Relaxed structures: Fd-3m LuIr2(111) on Pm-3m MgAg(111)

3 cells of LuIr2(111) on 4 of MgAg(111), with [11-2] along [10-1]; the film is strained by +2.1% and +2.1% in the plane and −1.4% along its normal. The learned potential PET-MAD placed the film on the substrate, for up to three pairs of terminations. DFT then relaxed up to 6 Å on each side of the interface, with the rest of the substrate held and the rest of the film rigid, and the same atoms of each slab alone.

The interface (28 Ag, 36 Ir, 18 Lu and 28 Mg atoms), relaxed in r2SCAN+rVV10:
110
Lattice="9.2937 0 0 -4.6468 8.0486 0 0 0 38.4" pbc="T T F"
Ag 2.327 1.344 7.036
Ag 6.974 1.344 7.036
Ag 0.004 5.369 7.036
Ag 4.651 5.369 7.036
Mg 0.003 0.003 7.718
Mg 4.65 0.003 7.718
Mg -2.321 4.027 7.718
Mg 2.326 4.027 7.718
Ag 0.001 2.687 8.48
Ag 4.648 2.687 8.48
Ag -2.322 6.711 8.48
Ag 2.325 6.711 8.48
Mg 2.325 1.343 9.668
Mg 6.972 1.343 9.668
Mg 0.002 5.367 9.668
Mg 4.649 5.367 9.668
Ag 0.001 0.001 10.564
Ag 4.648 0.001 10.564
Ag -2.323 4.025 10.564
Ag 2.324 4.025 10.564
Mg 0.002 2.683 11.439
Mg 4.649 2.683 11.439
Mg -2.322 6.707 11.439
Mg 2.325 6.707 11.439
Ag 2.323 1.341 12.424
Ag 6.97 1.341 12.424
Ag 0 5.366 12.424
Ag 4.647 5.366 12.424
Mg 0 0 13.373
Mg 4.647 0 13.373
Mg -2.323 4.024 13.373
Mg 2.323 4.024 13.373
Ag -0.014 2.717 14.205
Ag 4.659 2.676 14.215
Ag -2.356 6.698 14.213
Ag 2.307 6.715 14.46
Mg -0.02 5.404 15.248
Mg 4.606 5.354 15.248
Mg 6.988 1.336 15.254
Mg 2.304 1.351 15.273
Ag 6.953 4.028 16.02
Ag 0.13 8.019 16.341
Ag 2.27 4.204 16.354
Ag 4.517 7.932 16.36
Mg 0.048 2.681 16.935
Mg 4.6 2.658 16.955
Mg -2.357 6.751 16.953
Ag 7.313 1.37 18.031
Ag 4.496 5.081 18.025
Ag -0.195 5.657 18.029
Ag 2.31 1.351 18.119
Mg 2.32 6.713 18.166
Mg 6.963 4.029 18.619
Mg 1.485 3.897 19.139
Mg 4.949 0.814 19.15
Mg -4.117 7.405 19.151
Ir 7.693 0.074 20.56
Ir 0.736 1.534 20.591
Ir 3.256 2.621 20.577
Ir 3.163 5.379 20.564
Ir 0.72 6.658 20.563
Ir -1.693 7.956 20.586
Ir 7.709 2.612 20.682
Ir 5.354 4.067 20.674
Ir -1.494 5.4 20.672
Lu 5.423 1.364 22.099
Lu 0.755 4.049 22.087
Lu 5.412 6.713 22.093
Ir 2.324 1.368 22.627
Ir 2.317 6.734 22.612
Ir -2.335 4.053 22.694
Lu -0.774 1.347 23.172
Lu 3.848 4.037 23.165
Lu -0.786 6.727 23.166
Ir 6.167 0.011 24.724
Ir 3.878 1.344 24.721
Ir 1.522 2.704 24.717
Ir -0.764 4.034 24.744
Ir 1.54 5.364 24.722
Ir 6.157 5.385 24.749
Ir 3.876 6.723 24.717
Ir -3.108 8.045 24.721
Ir 6.185 2.675 24.752
Lu -0.781 1.363 26.335
Lu 3.866 4.045 26.335
Lu -0.781 6.728 26.335
Ir 5.42 1.367 26.874
Ir 0.774 4.049 26.874
Ir -3.873 6.732 26.874
Lu 2.317 1.362 27.272
Lu -2.33 4.045 27.272
Lu 2.317 6.728 27.272
Ir 9.266 0.037 28.969
Ir 6.987 1.367 28.971
Ir -0.014 2.676 28.963
Ir 4.62 2.72 28.969
Ir 2.34 4.05 28.971
Ir -0.027 5.403 28.969
Ir 4.633 5.359 28.963
Ir -2.307 6.733 28.971
Ir -0.014 8.042 28.963
Lu 2.314 1.361 30.401
Lu -2.333 4.044 30.401
Lu 2.314 6.727 30.401
Ir -0.775 1.359 31.169
Ir 3.871 4.041 31.169
Ir -0.775 6.724 31.169
Lu 5.409 1.36 31.441
Lu 0.762 4.043 31.441
Lu 5.409 6.726 31.441

The strained slab of Fd-3m LuIr2(111) alone (36 Ir and 18 Lu atoms), relaxed in r2SCAN+rVV10:
54
Lattice="9.2937 0 0 -4.6468 8.0486 0 0 0 24" pbc="T T F"
Ir 7.748 0.014 6.605
Ir 0.739 1.356 6.605
Ir -1.524 2.66 6.608
Ir 3.101 2.696 6.605
Ir 5.386 4.038 6.604
Ir 3.122 5.343 6.608
Ir -1.546 5.379 6.605
Ir 0.739 6.72 6.605
Ir -1.524 8.025 6.607
Lu 5.426 1.359 7.737
Lu 0.779 4.042 7.738
Lu -3.868 6.725 7.738
Ir 2.323 1.351 8.652
Ir -2.325 4.034 8.652
Ir 2.322 6.717 8.652
Lu -0.773 1.353 9.053
Lu 3.874 4.035 9.053
Lu -0.773 6.719 9.053
Ir 6.18 0.043 10.676
Ir 3.908 1.358 10.678
Ir 1.533 2.726 10.676
Ir 6.183 2.665 10.671
Ir -0.739 4.041 10.678
Ir 1.536 5.348 10.671
Ir -3.114 5.409 10.676
Ir 3.908 6.724 10.677
Ir -3.111 8.031 10.671
Lu -0.772 1.36 12.294
Lu 3.875 4.043 12.294
Lu -0.772 6.726 12.294
Ir 5.429 1.364 12.832
Ir 0.782 4.047 12.832
Ir -3.865 6.73 12.832
Lu 2.326 1.359 13.23
Lu -2.321 4.042 13.23
Lu 2.326 6.725 13.23
Ir -0.019 0.035 14.928
Ir 6.995 1.365 14.93
Ir -0.005 2.674 14.921
Ir 4.628 2.718 14.928
Ir 2.348 4.048 14.93
Ir -0.019 5.401 14.928
Ir 4.641 5.357 14.921
Ir -2.299 6.73 14.93
Ir -0.005 8.04 14.921
Lu 2.323 1.359 16.359
Lu -2.324 4.042 16.359
Lu 2.323 6.724 16.359
Ir -0.767 1.356 17.128
Ir 3.88 4.039 17.128
Ir -0.767 6.722 17.128
Lu 5.418 1.357 17.399
Lu 0.771 4.04 17.399
Lu -3.876 6.723 17.399

The interface (28 Ag, 36 Ir, 18 Lu and 28 Mg atoms), relaxed in r2SCAN+rVV10:
110
Lattice="9.2937 0 0 -4.6468 8.0486 0 0 0 38.4" pbc="T T F"
Mg 0.002 2.686 6.861
Mg 4.649 2.686 6.861
Mg -2.321 6.71 6.861
Mg 2.326 6.71 6.861
Ag 2.328 1.342 7.826
Ag 6.975 1.342 7.826
Ag 0.005 5.366 7.826
Ag 4.652 5.366 7.826
Mg 0.001 0 8.653
Mg 4.648 0 8.653
Mg -2.322 4.025 8.653
Mg 2.324 4.025 8.653
Ag -0.001 2.684 9.652
Ag 4.646 2.684 9.652
Ag -2.324 6.708 9.652
Ag 2.322 6.708 9.652
Mg 2.324 1.341 10.604
Mg 6.971 1.341 10.604
Mg 0.001 5.366 10.604
Mg 4.648 5.366 10.604
Ag 4.645 0 11.517
Ag 9.292 0 11.517
Ag 2.321 4.024 11.517
Ag 6.968 4.024 11.517
Mg 0 2.683 12.459
Mg 4.647 2.683 12.459
Mg -2.323 6.707 12.459
Mg 2.323 6.707 12.459
Ag 2.323 1.341 13.408
Ag 6.97 1.341 13.408
Ag 0 5.366 13.408
Ag 4.647 5.366 13.408
Mg 2.329 4.058 14.269
Mg 0.019 8.029 14.277
Mg 4.613 8.042 14.271
Mg 6.961 4.029 14.433
Ag -2.376 6.731 15.345
Ag 4.651 2.635 15.356
Ag 0.029 2.724 15.364
Ag 2.325 6.707 15.393
Mg 2.323 1.349 16.038
Mg 6.973 1.445 16.321
Mg -0.102 5.329 16.313
Mg 4.744 5.294 16.316
Ag -0.016 0.164 16.946
Ag 2.441 3.977 16.945
Ag -0.155 7.969 16.957
Ag 6.953 4.021 18.249
Mg 2.312 6.702 18.362
Ag 2.316 1.337 18.618
Mg 5.164 1.779 18.697
Mg 0.496 3.545 18.665
Mg -3.376 6.721 18.695
Ag 4.061 4.404 19.148
Ag 8.085 1.298 19.167
Ag -0.554 6.322 19.155
Ir 1.6 5.366 20.833
Ir 3.845 6.745 20.802
Ir 1.506 8.001 20.795
Ir 3.82 1.324 20.941
Ir 1.549 2.635 20.932
Ir 6.23 2.72 20.902
Ir -0.827 4.018 20.875
Ir 6.195 5.308 20.876
Ir 1.577 0.038 20.961
Lu 8.519 1.319 22.195
Lu 3.851 3.993 22.185
Lu -0.788 6.694 22.187
Ir 5.457 1.338 22.909
Ir 0.728 4.04 22.908
Ir 5.404 6.65 22.907
Lu 2.311 6.684 23.343
Lu 2.311 1.317 23.447
Lu 6.957 4.003 23.418
Ir 6.991 1.298 24.978
Ir -0.004 2.637 24.978
Ir 4.619 2.67 24.972
Ir 2.331 4.009 24.965
Ir 4.617 5.316 24.976
Ir -0.022 5.375 24.978
Ir -2.319 6.682 24.972
Ir -0.029 8.01 24.964
Ir 4.609 8.034 24.962
Lu 2.311 1.321 26.577
Lu 6.958 4.004 26.577
Lu 2.311 6.687 26.577
Ir 8.512 1.325 27.115
Ir 3.865 4.008 27.115
Ir -0.781 6.691 27.115
Lu 5.409 1.321 27.514
Lu 0.762 4.003 27.514
Lu 5.409 6.686 27.514
Ir 0.785 1.326 29.213
Ir 3.078 2.635 29.204
Ir 7.712 2.679 29.211
Ir 5.432 4.009 29.213
Ir -1.569 5.318 29.204
Ir 3.065 5.362 29.211
Ir 0.785 6.691 29.213
Ir -1.582 8.045 29.211
Ir 3.078 8.001 29.204
Lu 5.406 1.32 30.642
Lu 0.759 4.003 30.642
Lu 5.406 6.685 30.642
Ir 2.317 1.317 31.411
Ir 6.963 4 31.411
Ir 2.317 6.683 31.411
Lu 8.501 1.319 31.682
Lu 3.854 4.002 31.682
Lu -0.793 6.684 31.682

The interface (28 Ag, 36 Ir, 18 Lu and 28 Mg atoms), relaxed in r2SCAN+rVV10:
110
Lattice="9.2937 0 0 -4.6468 8.0486 0 0 0 38.4" pbc="T T F"
Mg 0.002 2.686 6.895
Mg 4.649 2.686 6.895
Mg -2.321 6.71 6.895
Mg 2.326 6.71 6.895
Ag 2.328 1.342 7.86
Ag 6.975 1.342 7.86
Ag 0.005 5.366 7.86
Ag 4.652 5.366 7.86
Mg 0.001 0 8.687
Mg 4.648 0 8.687
Mg -2.322 4.025 8.687
Mg 2.324 4.025 8.687
Ag -0.001 2.684 9.686
Ag 4.646 2.684 9.686
Ag -2.324 6.708 9.686
Ag 2.322 6.708 9.686
Mg 2.324 1.341 10.638
Mg 6.971 1.341 10.638
Mg 0.001 5.366 10.638
Mg 4.648 5.366 10.638
Ag 4.645 0 11.551
Ag 9.292 0 11.551
Ag 2.321 4.024 11.551
Ag 6.968 4.024 11.551
Mg 0 2.683 12.493
Mg 4.647 2.683 12.493
Mg -2.323 6.707 12.493
Mg 2.323 6.707 12.493
Ag 2.323 1.341 13.442
Ag 6.97 1.341 13.442
Ag 0 5.366 13.442
Ag 4.647 5.366 13.442
Mg 0.029 0.02 14.203
Mg -2.308 4.016 14.436
Mg 2.292 3.994 14.443
Mg 4.619 0.001 14.463
Ag 2.378 6.716 15.152
Ag 4.58 2.707 15.353
Ag -2.361 6.721 15.38
Ag 0.045 2.626 15.486
Mg 4.673 5.306 16.219
Mg 6.83 1.389 16.259
Mg -0.037 5.393 16.258
Mg 2.514 1.263 16.573
Ag 0.009 0.01 16.759
Ag 2.277 4.034 17.361
Ag 6.957 4.02 17.38
Mg 2.321 6.819 17.777
Mg 0.029 2.643 18.445
Mg 4.564 2.794 18.512
Mg -2.32 6.664 18.464
Ag 4.58 0.08 18.67
Ag 4.512 5.433 18.93
Ag 6.91 1.416 19.021
Ag 0.243 5.288 19.015
Ag -4.586 8.029 19.371
Lu 2.332 1.457 20.71
Lu -2.313 4.154 20.668
Lu 2.274 6.805 20.855
Ir 3.824 3.928 20.994
Ir -0.901 6.807 20.977
Ir -0.67 1.832 21.074
Lu 5.375 1.493 21.776
Lu 0.748 4.119 21.814
Lu -3.852 6.783 21.865
Ir 7.733 0.163 23.149
Ir 3.08 0.112 23.185
Ir 5.37 4.12 23.162
Ir 3.076 5.446 23.169
Ir -1.571 5.505 23.209
Ir 0.705 6.829 23.175
Ir 0.728 1.432 23.259
Ir -1.599 2.786 23.295
Ir 3.07 2.82 23.271
Lu 5.391 1.469 24.937
Lu 0.733 4.164 24.953
Lu -3.92 6.842 24.965
Ir 2.308 1.453 25.305
Ir -2.412 4.22 25.295
Ir 2.299 6.862 25.253
Lu -0.813 1.474 25.855
Lu 3.833 4.157 25.855
Lu -0.813 6.84 25.855
Ir 3.827 1.472 27.447
Ir -0.82 4.155 27.447
Ir 3.827 6.838 27.447
Ir 1.525 0.145 27.454
Ir 6.163 0.119 27.457
Ir 1.517 2.802 27.457
Ir 6.172 2.828 27.454
Ir -3.13 5.485 27.457
Ir 1.525 5.511 27.454
Lu -0.812 1.467 29.088
Lu 3.835 4.15 29.088
Lu -0.812 6.833 29.088
Ir 5.388 1.485 29.509
Ir 0.741 4.168 29.509
Ir -3.906 6.851 29.509
Lu 2.285 1.464 30.389
Lu -2.362 4.147 30.389
Lu 2.285 6.83 30.389
Ir 4.592 0.092 31.542
Ir 6.977 1.458 31.547
Ir -0.055 2.775 31.542
Ir 2.33 4.141 31.547
Ir 4.592 5.458 31.542
Ir -2.317 6.824 31.547
Ir -0.06 0.154 31.561
Ir 4.587 2.837 31.561
Ir -0.06 5.52 31.561

The strained slab of Fd-3m LuIr2(111) alone (36 Ir and 18 Lu atoms), relaxed in r2SCAN+rVV10:
54
Lattice="9.2937 0 0 -4.6468 8.0486 0 0 0 24" pbc="T T F"
Lu 2.279 1.461 6.613
Lu -2.367 4.144 6.613
Lu 2.279 6.827 6.613
Ir 8.452 1.428 6.883
Ir 3.805 4.11 6.883
Ir -0.842 6.793 6.883
Lu 5.388 1.476 7.678
Lu 0.741 4.159 7.678
Lu -3.906 6.842 7.678
Ir 0.716 1.486 9.049
Ir 5.363 4.169 9.049
Ir 0.716 6.852 9.049
Ir 3.082 0.117 9.051
Ir 7.732 0.166 9.084
Ir -1.565 2.8 9.051
Ir 3.085 2.849 9.084
Ir -1.562 5.531 9.084
Ir 3.082 5.483 9.051
Lu 5.386 1.471 10.803
Lu 0.739 4.154 10.803
Lu -3.908 6.837 10.803
Ir 2.279 1.464 11.129
Ir -2.368 4.146 11.129
Ir 2.279 6.829 11.129
Lu -0.812 1.467 11.702
Lu 3.834 4.15 11.702
Lu -0.812 6.832 11.702
Ir 1.526 0.137 13.301
Ir 6.164 0.112 13.304
Ir 3.828 1.464 13.293
Ir 1.517 2.795 13.304
Ir 6.173 2.82 13.301
Ir -0.819 4.147 13.293
Ir -3.129 5.478 13.304
Ir 1.526 5.503 13.301
Ir 3.828 6.83 13.293
Lu -0.811 1.46 14.935
Lu 3.836 4.142 14.935
Lu -0.811 6.825 14.935
Ir 5.389 1.478 15.356
Ir 0.742 4.161 15.356
Ir -3.905 6.843 15.356
Lu 2.286 1.457 16.236
Lu -2.361 4.139 16.236
Lu 2.286 6.822 16.236
Ir -0.059 0.147 17.408
Ir 4.593 0.085 17.389
Ir 6.978 1.451 17.394
Ir -0.054 2.768 17.389
Ir 4.588 2.83 17.408
Ir 2.331 4.134 17.394
Ir -0.059 5.513 17.408
Ir 4.593 5.451 17.389
Ir -2.316 6.817 17.394
